Relaxed structures from a DFT study of interstitial Na at the C core of the basal 30° Shockley partial in SiC (P63mc)

They can include metastable forms and reference structures, such as a clean host or a free molecule. Learned potentials proposed many of the starting structures, and made any amorphous part.

The defect in the dipole's cell (C448NaSi448, charge -1), relaxed in r2SCAN:
897
Lattice="19.1785 -20.1684 -0.681 18.2296 20.1684 0.7312 0 0 12.3107" pbc="T T T"
C 20.719 -0.311 0.016
Si 20.824 -2.199 0.136
C 15.438 -0.337 0.065
C 17.262 -17.956 0.192
Si 20.822 -17.33 0.195
C 20.879 -15.439 0.25
C 20.902 -5.354 0.243
Si 19.11 -4.73 0.23
C 19.062 -2.835 0.162
C 24.434 -2.8 0.186
Si 15.512 -2.227 0.182
Si 26.21 -2.136 0.197
C 15.548 -15.434 0.286
Si 19.107 -14.807 0.26
C 19.137 -12.912 0.291
C 24.5 -12.927 0.316
Si 15.583 -12.289 0.325
Si 20.923 -12.289 0.292
C 15.594 -10.408 0.324
C 20.932 -10.398 0.303
Si 17.37 -9.774 0.302
Si 22.714 -9.762 0.325
C 17.368 -7.884 0.283
C 22.708 -7.861 0.318
Si 15.589 -7.267 0.297
Si 20.921 -7.244 0.285
C 15.577 -5.385 0.267
Si 13.796 -4.772 0.301
Si 24.475 -4.696 0.279
C 13.775 -2.887 0.252
Si 10.27 -2.328 0.341
C 13.804 -12.905 0.364
C 10.256 -10.393 0.427
C 26.287 -10.403 0.386
Si 12.037 -9.778 0.375
C 12.036 -7.902 0.354
Si 10.252 -7.295 0.411
Si 26.285 -7.211 0.393
C 10.251 -5.436 0.41
C 26.282 -5.299 0.359
Si 28.07 -9.768 0.453
C 28.067 -7.855 0.478
Si 8.486 -4.785 0.494
Si 29.895 -4.699 0.544
C 8.491 -2.909 0.535
C 31.672 -5.35 0.597
C 29.938 -2.801 0.604
Si 4.976 -2.223 0.642
Si 8.69 0.202 0.636
C 3.201 -2.848 0.66
Si 31.752 -2.192 0.69
C 5.005 -0.328 0.721
C 31.877 -0.297 0.836
Si 3.283 0.314 0.762
Si 35.413 0.321 0.839
Si 30.14 0.345 0.91
C 3.405 2.206 0.872
Si 7.045 2.772 0.94
C 8.841 2.097 0.998
C 30.2 2.243 1.025
Si 33.734 2.846 0.962
C 7.088 4.679 1
Si 5.301 5.335 0.967
Si 7.111 7.859 1.043
Si 28.479 2.973 1.142
Si 10.699 5.294 1.125
Si 32.014 5.375 1.07
C 10.691 7.213 1.127
C 28.489 4.828 1.163
Si 26.709 5.422 1.241
C 26.707 7.298 1.232
Si 12.473 7.85 1.209
Si 28.487 7.906 1.173
C 12.465 9.753 1.218
Si 24.927 10.402 1.227
C 24.928 12.28 1.222
Si 12.472 12.923 1.249
C 25.001 2.253 1.316
Si 12.533 2.786 1.348
C 12.502 4.686 1.258
C 23.183 4.754 1.323
Si 16.076 5.346 1.331
Si 21.405 5.374 1.344
C 16.053 7.245 1.287
C 21.384 7.265 1.311
Si 17.828 7.875 1.307
Si 23.154 7.899 1.285
C 17.818 9.765 1.294
C 23.149 9.777 1.266
Si 14.249 10.389 1.263
Si 19.597 10.399 1.293
C 14.253 12.291 1.283
C 19.602 12.292 1.3
Si 17.827 12.915 1.309
Si 23.158 12.909 1.267
C 17.85 14.804 1.34
C 23.168 14.788 1.296
Si 16.079 15.438 1.339
Si 21.405 15.43 1.334
Si 25.077 0.354 1.439
C 14.355 2.186 1.418
C 19.711 2.216 1.43
Si 17.92 2.834 1.43
Si 23.226 2.866 1.373
C 17.867 4.725 1.361
C 16.126 17.333 1.4
Si 17.916 17.963 1.417
C 23.349 -0.297 1.529
Si 19.81 0.32 1.539
C 17.99 19.859 1.497
C 12.78 -0.383 1.585
C 18.062 -0.322 1.581
Si 14.506 0.288 1.565
C 19.921 -17.958 1.721
Si 18.16 -17.328 1.74
C 16.399 -2.847 1.733
C 21.736 -2.823 1.697
Si 18.153 -2.211 1.688
Si 23.505 -2.181 1.69
C 18.21 -15.439 1.794
Si 16.442 -14.805 1.825
Si 21.786 -14.812 1.798
C 21.815 -12.913 1.829
Si 18.249 -12.289 1.835
C 18.26 -10.402 1.841
Si 20.038 -9.768 1.839
C 14.703 -7.891 1.845
C 20.033 -7.872 1.825
Si 18.249 -7.253 1.816
C 18.23 -5.366 1.78
C 23.585 -5.334 1.82
Si 16.443 -4.74 1.792
Si 21.785 -4.718 1.776
C 27.207 -2.721 1.817
Si 12.857 -2.268 1.77
C 16.469 -12.913 1.855
Si 12.923 -12.274 1.914
Si 23.604 -12.294 1.851
C 12.928 -10.399 1.907
C 23.609 -10.395 1.87
Si 14.705 -9.775 1.866
Si 25.393 -9.759 1.914
C 25.388 -7.847 1.921
Si 12.924 -7.276 1.88
Si 23.599 -7.23 1.862
C 12.918 -5.406 1.86
Si 11.141 -4.792 1.918
Si 27.192 -4.654 1.904
C 11.131 -2.93 1.887
Si 9.365 -9.77 1.976
C 9.363 -7.896 1.963
Si 7.59 -7.271 2.021
Si 28.966 -7.224 2.035
C 7.594 -5.399 2.041
C 28.976 -5.318 2.052
Si 5.83 -4.753 2.1
Si 7.62 -2.265 2.094
Si 29.051 -2.159 2.144
C 7.613 -0.383 2.11
Si 32.58 -4.722 2.16
C 5.843 -2.87 2.152
C 32.629 -2.825 2.228
Si 2.343 -2.209 2.216
Si 5.916 0.291 2.248
Si 34.428 -2.201 2.267
C 2.407 -0.313 2.297
Si 0.658 0.318 2.318
Si 27.636 0.552 2.348
C 34.514 -0.306 2.366
Si 32.758 0.33 2.402
C 6.093 2.179 2.44
Si 4.327 2.826 2.429
C 29.273 -0.293 2.455
C 32.841 2.219 2.496
C 4.384 4.719 2.489
Si 9.783 2.723 2.605
Si 31.09 2.862 2.566
C 9.794 4.65 2.63
C 31.122 4.75 2.615
Si 8 5.306 2.562
C 8.007 7.223 2.587
C 27.62 2.37 2.706
Si 29.368 5.42 2.695
C 29.375 7.296 2.704
Si 9.792 7.85 2.655
C 9.786 9.757 2.681
Si 11.569 10.392 2.747
Si 25.853 2.92 2.826
C 25.828 4.792 2.799
Si 13.392 5.324 2.805
Si 24.055 5.399 2.846
C 13.375 7.23 2.765
C 24.043 7.283 2.821
Si 15.154 7.863 2.814
Si 20.494 7.885 2.847
Si 25.818 7.907 2.777
C 15.144 9.758 2.809
C 20.486 9.771 2.83
C 25.815 9.779 2.759
Si 16.925 10.394 2.83
Si 22.263 10.405 2.81
C 11.569 12.301 2.773
C 16.931 12.291 2.843
C 22.267 12.292 2.811
Si 15.152 12.915 2.831
Si 20.496 12.916 2.839
C 11.629 2.14 2.883
C 22.36 2.231 2.931
C 15.19 4.71 2.872
C 20.529 4.737 2.895
Si 18.746 5.36 2.892
C 18.722 7.255 2.852
C 15.176 14.807 2.863
C 20.514 14.801 2.871
Si 18.748 15.436 2.888
C 18.788 17.329 2.946
C 26.058 -0.246 2.992
Si 11.809 0.217 3.019
Si 22.45 0.336 3.047
C 17.04 2.205 2.979
Si 15.237 2.817 2.953
Si 20.579 2.848 2.954
C 10.146 -0.492 3.063
C 15.389 -0.332 3.142
C 20.706 -0.312 3.094
Si 17.142 0.308 3.098
C 19.056 -2.835 3.239
Si 20.818 -2.199 3.214
C 17.263 -17.957 3.269
Si 20.829 -17.333 3.272
C 20.882 -15.441 3.327
Si 19.109 -14.809 3.338
C 15.563 -5.374 3.345
C 20.899 -5.354 3.321
Si 19.107 -4.729 3.308
C 13.735 -2.857 3.333
C 24.452 -2.787 3.262
Si 15.484 -2.22 3.26
Si 26.238 -2.117 3.281
C 15.549 -15.434 3.363
C 13.805 -12.904 3.442
C 19.138 -12.913 3.369
C 24.496 -12.921 3.393
Si 15.583 -12.287 3.402
Si 20.923 -12.289 3.37
C 15.592 -10.403 3.402
C 20.932 -10.398 3.381
Si 17.368 -9.771 3.38
Si 22.713 -9.763 3.402
C 12.034 -7.889 3.431
C 17.363 -7.879 3.361
C 22.707 -7.862 3.396
Si 15.581 -7.258 3.374
Si 20.919 -7.244 3.363
C 26.284 -5.299 3.435
Si 13.778 -4.749 3.382
Si 24.481 -4.689 3.356
Si 10.223 -2.261 3.416
C 10.257 -10.388 3.505
C 26.287 -10.4 3.463
Si 12.036 -9.769 3.452
Si 28.07 -9.767 3.53
Si 10.255 -7.269 3.487
Si 26.286 -7.211 3.47
C 10.253 -5.398 3.485
C 28.067 -7.854 3.555
Si 8.481 -4.769 3.571
Si 29.893 -4.7 3.626
C 8.47 -2.902 3.61
Si 8.521 0.196 3.601
C 31.671 -5.351 3.675
C 3.216 -2.844 3.739
C 29.934 -2.803 3.694
Si 5.001 -2.22 3.721
Si 31.746 -2.187 3.775
C 5.067 -0.326 3.806
Si 3.32 0.311 3.846
C 31.856 -0.293 3.933
Si 35.417 0.321 3.916
C 3.417 2.203 3.95
Si 30.1 0.353 4.006
Si 7.028 2.797 4.016
Si 33.735 2.846 4.039
Si 5.295 5.343 4.044
C 8.795 2.143 4.057
C 30.203 2.241 4.11
C 7.077 4.699 4.077
Si 32.016 5.376 4.147
Si 7.107 7.864 4.118
Si 28.474 2.93 4.229
C 28.485 4.804 4.245
Si 10.7 5.304 4.197
C 10.69 7.218 4.204
C 12.497 4.686 4.339
Si 26.712 5.418 4.319
C 26.709 7.297 4.31
Si 12.473 7.853 4.287
Si 28.487 7.91 4.251
C 12.465 9.755 4.296
C 23.15 9.779 4.343
Si 14.249 10.389 4.341
Si 24.928 10.406 4.305
C 24.93 12.286 4.3
Si 12.472 12.923 4.327
Si 23.16 12.913 4.346
C 25 2.263 4.39
Si 12.536 2.782 4.438
Si 23.226 2.867 4.447
C 17.865 4.725 4.439
C 23.183 4.755 4.4
Si 16.075 5.345 4.409
Si 21.405 5.375 4.421
C 16.052 7.244 4.364
C 21.385 7.266 4.388
Si 17.827 7.875 4.384
Si 23.154 7.9 4.362
C 17.818 9.765 4.371
Si 19.597 10.399 4.371
C 14.253 12.291 4.361
C 19.602 12.292 4.378
Si 17.827 12.915 4.387
C 17.85 14.804 4.418
C 23.174 14.793 4.376
Si 16.08 15.438 4.417
Si 21.411 15.433 4.413
Si 25.115 0.371 4.498
C 14.353 2.19 4.501
C 19.708 2.215 4.508
Si 17.917 2.834 4.507
C 16.128 17.333 4.477
Si 17.918 17.964 4.495
C 23.368 -0.288 4.587
Si 19.801 0.319 4.614
C 17.994 19.859 4.576
C 18.05 -0.322 4.653
Si 14.461 0.292 4.666
C 19.925 -17.96 4.798
Si 18.162 -17.33 4.817
C 16.386 -2.843 4.807
C 21.739 -2.82 4.77
Si 18.144 -2.211 4.762
Si 23.509 -2.173 4.762
C 12.718 -0.336 4.757
C 18.211 -15.44 4.871
Si 16.443 -14.805 4.902
Si 21.787 -14.813 4.876
C 16.469 -12.913 4.932
C 21.815 -12.914 4.907
Si 18.25 -12.289 4.912
Si 23.603 -12.292 4.93
C 18.259 -10.401 4.917
C 23.609 -10.394 4.948
Si 14.703 -9.769 4.943
Si 20.038 -9.767 4.916
C 14.697 -7.883 4.923
C 20.031 -7.871 4.903
Si 18.246 -7.251 4.894
Si 23.599 -7.23 4.938
C 12.903 -5.385 4.939
C 18.225 -5.364 4.857
C 23.585 -5.334 4.894
Si 16.436 -4.736 4.868
Si 21.787 -4.716 4.852
C 27.199 -2.731 4.898
Si 12.821 -2.226 4.874
Na 10.36 0.672 4.885
Si 12.923 -12.271 4.99
C 12.928 -10.395 4.983
Si 25.393 -9.758 4.993
C 9.367 -7.884 5.038
C 25.389 -7.846 4.999
Si 12.916 -7.262 4.958
Si 11.124 -4.747 5.011
Si 27.189 -4.658 4.983
C 11.084 -2.873 5.004
Si 9.367 -9.762 5.052
Si 7.593 -7.263 5.099
Si 28.965 -7.225 5.113
C 7.601 -5.391 5.123
C 28.973 -5.321 5.13
Si 5.841 -4.743 5.181
Si 32.582 -4.724 5.237
C 5.866 -2.856 5.24
Si 7.651 -2.235 5.194
Si 29.021 -2.147 5.223
C 32.634 -2.828 5.303
Si 2.352 -2.208 5.293
Si 34.43 -2.201 5.343
C 7.737 -0.343 5.272
C 2.423 -0.313 5.373
C 34.521 -0.306 5.44
Si 0.667 0.318 5.395
Si 5.995 0.294 5.358
C 29.16 -0.262 5.515
Si 32.77 0.331 5.471
C 6.104 2.187 5.525
Si 4.334 2.824 5.509
C 32.844 2.221 5.573
Si 31.094 2.864 5.64
C 4.385 4.719 5.567
Si 7.981 5.33 5.642
C 9.785 4.707 5.719
C 31.124 4.752 5.691
C 8.001 7.235 5.665
Si 9.791 7.852 5.735
C 27.591 2.374 5.778
Si 9.753 2.845 5.762
Si 29.37 5.423 5.763
C 13.374 7.231 5.843
C 29.377 7.298 5.777
C 9.786 9.758 5.76
C 25.817 9.783 5.835
Si 11.57 10.393 5.826
Si 25.838 2.931 5.9
C 25.822 4.799 5.878
Si 13.392 5.325 5.886
Si 24.052 5.403 5.923
C 18.722 7.255 5.929
C 24.043 7.287 5.899
Si 15.154 7.864 5.891
Si 20.494 7.886 5.925
Si 25.818 7.909 5.854
C 15.144 9.759 5.886
C 20.487 9.771 5.908
Si 16.925 10.394 5.908
Si 22.263 10.406 5.887
C 11.569 12.301 5.851
C 16.931 12.291 5.92
C 22.268 12.293 5.889
Si 15.153 12.915 5.909
Si 20.496 12.917 5.917
C 15.177 14.807 5.94
C 20.517 14.803 5.948
C 25.95 -0.284 6.047
C 11.64 2.18 6.006
C 22.364 2.231 6.007
Si 15.237 2.816 6.034
Si 20.582 2.847 6.03
C 15.19 4.711 5.952
C 20.53 4.737 5.971
Si 18.747 5.36 5.969
Si 18.75 15.437 5.965
C 18.793 17.331 6.023
Si 22.461 0.336 6.113
Si 27.59 0.556 6.142
C 17.041 2.205 6.058
C 15.395 -0.332 6.226
C 20.714 -0.312 6.164
Si 17.145 0.308 6.175
C 17.264 -17.957 6.347
C 19.058 -2.835 6.311
C 24.435 -2.8 6.34
Si 15.482 -2.222 6.339
Si 20.821 -2.2 6.287
Si 20.831 -17.334 6.35
C 15.548 -15.435 6.441
C 20.882 -15.442 6.405
Si 19.11 -14.809 6.415
C 19.139 -12.914 6.446
Si 20.923 -12.289 6.447
C 17.362 -7.879 6.438
Si 20.92 -7.244 6.439
C 15.562 -5.375 6.423
C 20.9 -5.353 6.397
Si 19.107 -4.729 6.383
Si 24.475 -4.696 6.434
C 13.732 -2.862 6.416
Si 26.21 -2.136 6.352
C 13.804 -12.904 6.518
C 24.496 -12.921 6.472
Si 15.583 -12.287 6.478
C 15.592 -10.403 6.477
C 20.932 -10.397 6.458
C 26.286 -10.399 6.543
Si 12.036 -9.768 6.528
Si 17.368 -9.771 6.456
Si 22.713 -9.762 6.48
C 12.034 -7.888 6.509
C 22.708 -7.86 6.473
Si 15.581 -7.258 6.452
Si 26.285 -7.211 6.549
C 26.282 -5.299 6.515
Si 13.777 -4.751 6.459
Si 11.92 0.216 6.456
C 10.258 -10.389 6.58
Si 28.07 -9.767 6.609
C 28.067 -7.854 6.634
Si 10.256 -7.266 6.565
C 10.257 -5.393 6.573
Si 10.252 -2.246 6.632
Si 8.487 -4.762 6.658
Si 29.895 -4.699 6.699
C 8.488 -2.888 6.717
C 31.672 -5.35 6.752
C 3.221 -2.842 6.818
C 29.938 -2.801 6.759
Si 5.008 -2.217 6.801
Si 31.751 -2.192 6.845
C 10.295 -0.456 6.829
C 5.086 -0.323 6.889
Si 8.667 0.247 6.923
Si 3.331 0.311 6.922
C 31.876 -0.297 6.991
Si 35.415 0.321 6.993
C 3.419 2.203 7.028
Si 30.14 0.345 7.065
Si 7.026 2.799 7.104
Si 33.735 2.846 7.117
Si 5.293 5.344 7.124
C 8.807 2.155 7.181
C 30.2 2.243 7.18
C 7.075 4.699 7.157
Si 32.015 5.376 7.224
Si 7.107 7.865 7.201
Si 28.479 2.973 7.297
C 28.489 4.828 7.318
Si 10.704 5.315 7.301
C 10.691 7.223 7.287
Si 28.487 7.909 7.327
C 12.504 4.697 7.428
Si 26.709 5.423 7.396
C 16.053 7.246 7.442
C 26.708 7.3 7.387
Si 12.476 7.856 7.367
Si 23.155 7.9 7.44
C 12.466 9.757 7.374
C 17.818 9.766 7.449
C 23.15 9.779 7.421
Si 14.249 10.39 7.419
Si 19.597 10.4 7.448
Si 24.928 10.406 7.381
C 14.253 12.292 7.438
C 24.93 12.286 7.375
Si 12.472 12.923 7.405
Si 23.161 12.915 7.423
C 25 2.253 7.471
Si 12.535 2.796 7.53
Si 23.226 2.866 7.527
C 17.868 4.726 7.515
C 23.184 4.754 7.478
Si 16.078 5.348 7.486
Si 21.405 5.374 7.499
C 21.385 7.266 7.465
Si 17.828 7.876 7.461
C 19.603 12.293 7.455
Si 17.827 12.916 7.464
C 17.85 14.805 7.494
C 23.176 14.796 7.452
Si 16.08 15.438 7.494
Si 21.413 15.435 7.49
Si 25.076 0.354 7.592
C 14.359 2.185 7.587
C 19.713 2.216 7.583
Si 17.923 2.835 7.583
C 16.128 17.334 7.555
Si 17.919 17.964 7.571
C 18.067 -0.322 7.724
C 23.348 -0.297 7.681
Si 19.813 0.32 7.687
C 17.993 19.859 7.65
C 21.735 -2.823 7.848
Si 18.153 -2.211 7.836
Si 23.504 -2.181 7.844
Si 14.537 0.287 7.784
C 19.924 -17.959 7.875
Si 18.162 -17.329 7.894
C 18.211 -15.439 7.949
C 18.23 -5.366 7.933
Si 16.443 -4.741 7.943
Si 21.785 -4.718 7.93
C 16.399 -2.849 7.879
C 12.832 -0.392 7.937
Si 16.443 -14.805 7.979
Si 21.786 -14.813 7.955
C 16.469 -12.913 8.009
C 21.814 -12.914 7.985
Si 18.25 -12.29 7.989
Si 23.603 -12.292 8.009
C 18.26 -10.403 7.994
C 23.609 -10.394 8.026
Si 14.705 -9.774 8.021
Si 20.039 -9.768 7.994
C 14.702 -7.89 8.001
C 20.033 -7.872 7.979
Si 12.922 -7.274 8.037
Si 18.249 -7.253 7.97
Si 23.599 -7.23 8.017
C 12.915 -5.402 8.021
C 23.585 -5.334 7.975
C 27.207 -2.721 7.972
Si 12.865 -2.272 7.986
Si 12.923 -12.274 8.068
C 12.928 -10.399 8.059
Si 9.365 -9.769 8.126
Si 25.393 -9.759 8.072
C 9.364 -7.894 8.111
C 25.389 -7.846 8.077
Si 11.138 -4.784 8.111
Si 27.192 -4.654 8.06
C 11.123 -2.915 8.148
Si 7.591 -7.269 8.175
Si 28.966 -7.223 8.191
C 7.597 -5.398 8.199
C 28.976 -5.317 8.207
Si 5.838 -4.746 8.261
Si 32.58 -4.722 8.315
C 5.862 -2.857 8.324
Si 7.645 -2.244 8.287
Si 29.051 -2.159 8.299
C 32.628 -2.825 8.382
Si 2.348 -2.208 8.368
Si 34.427 -2.201 8.421
C 7.716 -0.352 8.416
C 2.417 -0.312 8.442
C 34.513 -0.306 8.519
Si 0.663 0.318 8.467
Si 5.976 0.294 8.457
Si 27.635 0.552 8.503
C 29.273 -0.293 8.61
Si 32.757 0.33 8.556
C 6.099 2.186 8.609
Si 4.33 2.825 8.59
C 4.383 4.719 8.646
C 32.84 2.219 8.65
Si 31.089 2.862 8.721
Si 7.997 5.31 8.721
C 8.006 7.225 8.743
Si 9.778 2.725 8.79
C 9.792 4.652 8.793
C 31.122 4.75 8.769
Si 29.368 5.42 8.849
Si 9.792 7.852 8.816
C 9.786 9.758 8.839
C 27.62 2.37 8.861
C 13.378 7.235 8.922
C 29.376 7.296 8.858
Si 25.818 7.907 8.932
C 25.816 9.78 8.913
Si 11.569 10.393 8.904
C 11.569 12.301 8.929
Si 25.852 2.92 8.98
C 15.197 4.715 9.028
C 20.53 4.737 9.049
C 25.827 4.792 8.953
Si 13.4 5.332 8.965
Si 18.747 5.361 9.046
Si 24.054 5.399 9.001
C 18.722 7.256 9.007
C 24.043 7.283 8.976
Si 15.156 7.867 8.97
Si 20.494 7.886 9.002
C 15.145 9.76 8.964
C 20.486 9.771 8.985
Si 16.926 10.395 8.985
Si 22.263 10.406 8.964
C 16.931 12.291 8.998
C 22.268 12.293 8.964
Si 15.152 12.915 8.986
Si 20.496 12.917 8.993
C 15.176 14.808 9.017
C 20.515 14.803 9.023
Si 18.749 15.437 9.042
C 26.057 -0.246 9.146
C 11.61 2.124 9.052
C 17.054 2.206 9.135
C 22.362 2.231 9.085
Si 15.25 2.822 9.111
Si 20.582 2.848 9.108
C 18.791 17.33 9.099
C 20.71 -0.311 9.246
Si 22.452 0.336 9.2
C 15.465 -0.34 9.308
Si 17.186 0.31 9.256
C 17.262 -17.956 9.423
Si 20.826 -17.332 9.428
C 19.06 -2.836 9.389
C 24.451 -2.787 9.417
Si 15.517 -2.23 9.418
Si 20.82 -2.199 9.366
Si 26.237 -2.117 9.436
Si 11.778 0.219 9.417
C 15.549 -15.434 9.517
C 20.88 -15.44 9.483
Si 19.108 -14.808 9.493
C 19.138 -12.913 9.524
C 24.497 -12.923 9.549
Si 20.923 -12.289 9.525
C 20.932 -10.398 9.536
Si 17.371 -9.774 9.534
C 17.369 -7.884 9.516
Si 15.589 -7.268 9.53
Si 20.92 -7.245 9.517
C 15.578 -5.387 9.501
C 20.901 -5.354 9.476
Si 13.798 -4.775 9.54
Si 19.109 -4.73 9.461
Si 24.481 -4.689 9.511
C 13.781 -2.893 9.498
C 13.805 -12.905 9.596
Si 15.584 -12.289 9.556
C 15.594 -10.408 9.554
C 26.287 -10.402 9.62
Si 12.037 -9.777 9.605
Si 22.713 -9.763 9.558
C 12.036 -7.901 9.586
C 22.707 -7.862 9.552
Si 10.252 -7.294 9.641
Si 26.286 -7.211 9.626
C 10.249 -5.435 9.649
C 26.284 -5.299 9.591
C 10.256 -10.391 9.658
Si 28.07 -9.767 9.687
C 28.067 -7.854 9.711
Si 8.481 -4.789 9.737
Si 10.246 -2.331 9.742
C 31.671 -5.35 9.831
Si 29.893 -4.7 9.782
C 8.478 -2.918 9.799
C 29.934 -2.803 9.849
C 3.209 -2.845 9.894
Si 4.989 -2.219 9.878
Si 31.746 -2.187 9.93
C 5.045 -0.325 9.963
Si 8.582 0.248 10.013
Si 3.306 0.312 9.997
C 31.857 -0.293 10.088
Si 35.415 0.322 10.067
C 3.411 2.204 10.106
Si 30.1 0.353 10.161
Si 7.029 2.796 10.183
Si 33.735 2.847 10.193
C 7.078 4.694 10.236
Si 5.296 5.342 10.201
C 10.218 -0.522 10.308
C 8.808 2.133 10.251
C 30.203 2.241 10.265
Si 32.015 5.375 10.301
Si 7.11 7.859 10.278
Si 28.473 2.929 10.384
C 28.485 4.804 10.4
Si 10.701 5.293 10.362
C 10.692 7.212 10.362
Si 12.474 7.853 10.444
Si 28.486 7.908 10.404
C 25 2.262 10.545
C 12.506 4.683 10.489
Si 26.711 5.417 10.474
C 16.054 7.246 10.52
C 21.384 7.266 10.543
C 26.708 7.295 10.464
Si 17.829 7.876 10.539
Si 23.154 7.899 10.517
C 12.465 9.755 10.452
C 17.818 9.765 10.526
C 23.15 9.777 10.498
Si 14.249 10.39 10.497
Si 19.597 10.4 10.526
Si 24.927 10.403 10.459
C 14.253 12.291 10.516
C 19.602 12.292 10.532
C 24.929 12.283 10.453
Si 12.472 12.923 10.482
Si 17.827 12.915 10.541
Si 23.159 12.912 10.499
C 23.171 14.792 10.528
Si 12.54 2.78 10.579
Si 23.226 2.867 10.603
C 17.87 4.727 10.594
C 23.183 4.755 10.555
Si 16.08 5.348 10.565
Si 21.405 5.374 10.576
C 17.85 14.804 10.571
Si 16.079 15.438 10.571
Si 21.408 15.432 10.567
C 16.127 17.333 10.631
Si 17.916 17.964 10.647
C 23.367 -0.288 10.743
Si 25.115 0.371 10.654
C 14.368 2.185 10.65
C 19.715 2.216 10.663
Si 17.926 2.836 10.663
C 17.99 19.859 10.723
C 18.078 -0.322 10.814
Si 14.55 0.287 10.809
Si 19.818 0.32 10.772
C 21.739 -2.82 10.925
Si 18.162 -2.211 10.919
Si 23.508 -2.173 10.917
C 12.86 -0.38 10.879
C 19.919 -17.958 10.953
Si 18.158 -17.328 10.972
C 18.209 -15.439 11.027
Si 21.785 -14.811 11.033
Si 18.251 -7.255 11.049
C 18.234 -5.369 11.013
C 23.586 -5.334 11.049
Si 16.45 -4.745 11.024
Si 21.787 -4.716 11.007
C 16.412 -2.852 10.964
Si 12.884 -2.275 11.027
Si 16.442 -14.805 11.057
C 16.468 -12.913 11.088
C 21.814 -12.913 11.063
Si 12.923 -12.275 11.145
Si 18.249 -12.29 11.068
Si 23.604 -12.295 11.086
C 12.93 -10.401 11.138
C 18.26 -10.403 11.073
C 23.609 -10.396 11.104
Si 14.709 -9.781 11.099
Si 20.039 -9.769 11.072
Si 25.393 -9.76 11.149
C 14.711 -7.901 11.078
C 20.034 -7.873 11.058
Si 12.932 -7.295 11.114
Si 23.599 -7.23 11.093
C 12.935 -5.434 11.095
Si 27.189 -4.657 11.138
C 27.198 -2.731 11.053
Si 9.364 -9.774 11.207
C 9.362 -7.903 11.193
C 25.389 -7.847 11.154
Si 11.159 -4.846 11.168
C 11.176 -3.021 11.17
Si 7.589 -7.276 11.255
Si 28.965 -7.225 11.269
C 7.591 -5.406 11.279
C 28.973 -5.321 11.286
Si 5.83 -4.754 11.337
Si 32.582 -4.724 11.392
C 5.84 -2.869 11.397
Si 2.338 -2.209 11.446
Si 7.608 -2.248 11.354
Si 29.022 -2.147 11.378
C 32.634 -2.828 11.458
Si 34.43 -2.201 11.498
C 7.613 -0.36 11.469
C 2.398 -0.313 11.519
Si 0.652 0.319 11.545
Si 5.922 0.295 11.529
C 34.522 -0.306 11.595
Si 32.77 0.331 11.626
C 29.16 -0.262 11.671
C 6.09 2.184 11.683
C 32.844 2.221 11.728
Si 4.325 2.828 11.667
C 4.383 4.72 11.723
Si 31.094 2.864 11.795
C 31.124 4.752 11.846
Si 8.002 5.303 11.797
C 8.008 7.22 11.821
C 27.591 2.373 11.934
Si 9.796 2.718 11.85
C 9.796 4.644 11.866
Si 29.37 5.422 11.919
C 29.376 7.297 11.932
Si 9.793 7.848 11.89
C 9.786 9.756 11.915
C 10.253 -0.531 12.041
C 25.822 4.799 12.033
Si 13.396 5.323 12.037
C 13.376 7.229 11.997
Si 15.154 7.864 12.047
Si 25.816 7.905 12.009
C 15.144 9.758 12.042
C 25.814 9.777 11.99
Si 11.569 10.392 11.981
Si 22.263 10.404 12.042
C 11.569 12.3 12.007
C 22.267 12.291 12.042
C 11.645 2.144 12.111
Si 25.838 2.93 12.055
C 15.194 4.712 12.105
C 20.531 4.737 12.128
Si 18.748 5.361 12.126
Si 24.051 5.402 12.078
C 18.722 7.256 12.085
C 24.041 7.285 12.054
Si 20.494 7.885 12.08
C 20.486 9.771 12.063
Si 16.926 10.394 12.063
C 16.931 12.29 12.076
Si 15.153 12.914 12.064
Si 20.495 12.915 12.071
C 15.177 14.806 12.095
C 20.513 14.801 12.101
Si 18.746 15.436 12.12
C 25.95 -0.284 12.203
C 17.048 2.205 12.212
C 22.365 2.231 12.164
Si 15.244 2.819 12.184
Si 20.583 2.848 12.188
C 18.785 17.329 12.177
Si 11.886 0.244 12.32
Si 17.17 0.308 12.333
Si 22.464 0.336 12.273
Si 27.59 0.555 12.298
